Relaxed surfaces of Rh3GaAs2 (Pnma)

Miller indices refer to the conventional cell with roughly a = 5.7 Å, b = 9.9 Å, c = 6.4 Å. A slab's termination, or an adsorbate's site, needn't be the most stable one. Unless it was free, the lattice is the bulk crystal's, which may come from another functional.

A (031) slab with C added as an adsorbate (24 As, 1 C, 12 Ga and 36 Rh atoms), relaxed in RPBE with the first 42 atoms held:
73
Lattice="5.6546 0 0 0 21.7958 0 0 0 22.7232" pbc="T T F"
As 4.613 5.461 5.978
As 3.869 16.359 5.978
As 3.865 1.842 6.116
As 4.617 12.74 6.116
Ga 3.948 9.086 6.3
Ga 4.534 19.983 6.3
Rh 0.05 3.342 6.885
Rh 2.777 14.24 6.885
Rh 2.837 6.883 7.016
Rh 0.036 10.686 7.035
Rh 5.645 17.781 7.016
Rh 2.791 21.584 7.035
Rh 2.931 3.963 7.06
Rh 5.551 14.861 7.06
Rh 5.612 7.403 7.205
Rh 2.87 18.301 7.205
Rh 5.556 0.365 7.276
Rh 2.926 11.262 7.276
As 1.712 9.055 7.772
As 1.116 19.952 7.772
As 1.105 5.323 7.941
As 1.722 16.221 7.941
Ga 1.745 1.925 8.108
Ga 1.083 12.823 8.108
As 3.963 0.145 9.125
Ga 4.495 3.53 9.052
As 3.982 7.239 9.141
As 4.519 11.042 9.125
Ga 3.987 14.427 9.052
As 4.5 18.137 9.141
Rh 0.053 8.925 9.783
Rh 2.774 19.822 9.783
Rh 2.881 9.347 10.005
Rh 5.601 20.245 10.005
Rh 2.906 5.213 10.057
Rh 5.576 16.111 10.057
Rh 0.054 1.551 10.219
Rh 0.079 5.685 10.166
Rh 2.773 12.449 10.219
Rh 2.749 16.583 10.166
Rh 2.88 1.973 10.44
Rh 5.602 12.871 10.44
As 1.163 3.654 11.078
As 1.148 10.759 11.129
As 1.674 14.557 11.076
As 1.694 21.652 11.1
Ga 1.637 7.372 11.192
Ga 1.156 18.266 11.175
Ga 4.574 8.988 12.043
Ga 3.918 19.876 12.115
As 3.972 5.557 12.262
As 4.553 16.482 12.285
As 3.921 12.791 12.434
As 4.553 1.846 12.456
Rh 2.802 3.501 13.029
Rh 2.719 10.507 13.043
Rh 0.055 14.402 13.003
Rh 0.107 21.435 12.954
Rh 2.871 0.219 13.188
Rh 0.031 4.034 13.199
Rh 0.065 6.965 13.222
Rh 5.557 11.169 13.193
Rh 2.818 14.926 13.202
Rh 2.727 17.84 13.164
Rh 5.607 18.456 13.347
Rh 2.876 7.614 13.364
Ga 1.13 1.822 13.925
C 1.839 9.109 14.011
Ga 1.699 12.715 13.976
As 1.798 19.957 14.105
As 1.786 5.472 14.215
As 1.046 16.336 14.254
As 0.037 9.095 14.635

A (031) slab with C added as an adsorbate (24 As, 1 C, 12 Ga and 36 Rh atoms), relaxed in RPBE with the first 42 atoms held:
73
Lattice="5.6546 0 0 0 21.7958 0 0 0 22.7232" pbc="T T F"
As 4.613 5.461 5.978
As 3.869 16.359 5.978
As 3.865 1.842 6.116
As 4.617 12.74 6.116
Ga 3.948 9.086 6.3
Ga 4.534 19.983 6.3
Rh 0.05 3.342 6.885
Rh 2.777 14.24 6.885
Rh 2.837 6.883 7.016
Rh 0.036 10.686 7.035
Rh 5.645 17.781 7.016
Rh 2.791 21.584 7.035
Rh 2.931 3.963 7.06
Rh 5.551 14.861 7.06
Rh 5.612 7.403 7.205
Rh 2.87 18.301 7.205
Rh 5.556 0.365 7.276
Rh 2.926 11.262 7.276
As 1.712 9.055 7.772
As 1.116 19.952 7.772
As 1.105 5.323 7.941
As 1.722 16.221 7.941
Ga 1.745 1.925 8.108
Ga 1.083 12.823 8.108
As 3.963 0.145 9.125
Ga 4.495 3.53 9.052
As 3.982 7.239 9.141
As 4.519 11.042 9.125
Ga 3.987 14.427 9.052
As 4.5 18.137 9.141
Rh 0.053 8.925 9.783
Rh 2.774 19.822 9.783
Rh 2.881 9.347 10.005
Rh 5.601 20.245 10.005
Rh 2.906 5.213 10.057
Rh 5.576 16.111 10.057
Rh 0.054 1.551 10.219
Rh 0.079 5.685 10.166
Rh 2.773 12.449 10.219
Rh 2.749 16.583 10.166
Rh 2.88 1.973 10.44
Rh 5.602 12.871 10.44
As 1.155 3.659 11.074
As 1.131 10.75 11.116
As 1.681 14.553 11.081
As 1.692 21.651 11.098
Ga 1.642 7.376 11.186
Ga 1.167 18.264 11.166
Ga 4.45 8.944 12.001
Ga 3.913 19.884 12.122
As 3.864 5.622 12.321
As 4.575 16.451 12.292
As 4.532 1.873 12.452
As 4.012 12.692 12.466
Rh 0.096 21.447 12.95
Rh 2.757 3.512 13.026
Rh 2.811 10.599 12.982
Rh 0.058 14.34 13.059
Rh 2.856 0.238 13.184
Rh 5.631 4.1 13.168
Rh 0.017 7.059 13.243
Rh 2.831 14.899 13.194
Rh 2.743 17.83 13.157
Rh 0.016 10.887 13.294
Rh 5.618 18.454 13.325
Rh 2.785 7.598 13.406
C 0.255 8.941 13.743
Ga 1.095 1.842 13.91
Ga 1.721 12.696 13.926
As 1.795 19.961 14.089
As 1.709 5.462 14.247
As 1.064 16.332 14.237
As 1.741 9.416 14.886

A (031) slab (24 As, 12 Ga and 36 Rh atoms), relaxed in RPBE with the first 42 atoms held:
72
Lattice="5.6546 0 0 0 21.7958 0 0 0 22.7232" pbc="T T F"
As 4.613 5.461 5.978
As 3.869 16.359 5.978
As 3.865 1.842 6.116
As 4.617 12.74 6.116
Ga 3.948 9.086 6.3
Ga 4.534 19.983 6.3
Rh 0.05 3.342 6.885
Rh 2.777 14.24 6.885
Rh 2.837 6.883 7.016
Rh 0.036 10.686 7.035
Rh 5.645 17.781 7.016
Rh 2.791 21.584 7.035
Rh 2.931 3.963 7.06
Rh 5.551 14.861 7.06
Rh 5.612 7.403 7.205
Rh 2.87 18.301 7.205
Rh 5.556 0.365 7.276
Rh 2.926 11.262 7.276
As 1.712 9.055 7.772
As 1.116 19.952 7.772
As 1.105 5.323 7.941
As 1.722 16.221 7.941
Ga 1.745 1.925 8.108
Ga 1.083 12.823 8.108
As 3.963 0.145 9.125
Ga 4.495 3.53 9.052
As 3.982 7.239 9.141
As 4.519 11.042 9.125
Ga 3.987 14.427 9.052
As 4.5 18.137 9.141
Rh 0.053 8.925 9.783
Rh 2.774 19.822 9.783
Rh 2.881 9.347 10.005
Rh 5.601 20.245 10.005
Rh 2.906 5.213 10.057
Rh 5.576 16.111 10.057
Rh 0.054 1.551 10.219
Rh 0.079 5.685 10.166
Rh 2.773 12.449 10.219
Rh 2.749 16.583 10.166
Rh 2.88 1.973 10.44
Rh 5.602 12.871 10.44
As 1.153 3.658 11.081
As 1.134 10.753 11.096
As 1.675 14.556 11.082
As 1.693 21.651 11.097
Ga 1.667 7.37 11.17
Ga 1.16 18.266 11.171
Ga 4.574 8.972 12.116
Ga 3.91 19.872 12.115
As 3.932 5.578 12.283
As 4.549 16.474 12.281
As 4.539 1.845 12.451
As 3.942 12.743 12.453
Rh 2.728 10.533 12.942
Rh 0.1 21.431 12.944
Rh 2.785 3.497 13.015
Rh 0.043 14.394 13.014
Rh 2.864 0.213 13.187
Rh 0.009 4.016 13.206
Rh 0.105 6.936 13.159
Rh 5.619 11.112 13.185
Rh 2.818 14.914 13.208
Rh 2.723 17.834 13.162
Rh 2.877 7.557 13.337
Rh 5.604 18.454 13.337
Ga 1.121 1.814 13.922
Ga 1.706 12.711 13.92
As 1.039 9.057 14.109
As 1.789 19.954 14.108
As 1.784 5.438 14.246
As 1.041 16.336 14.245
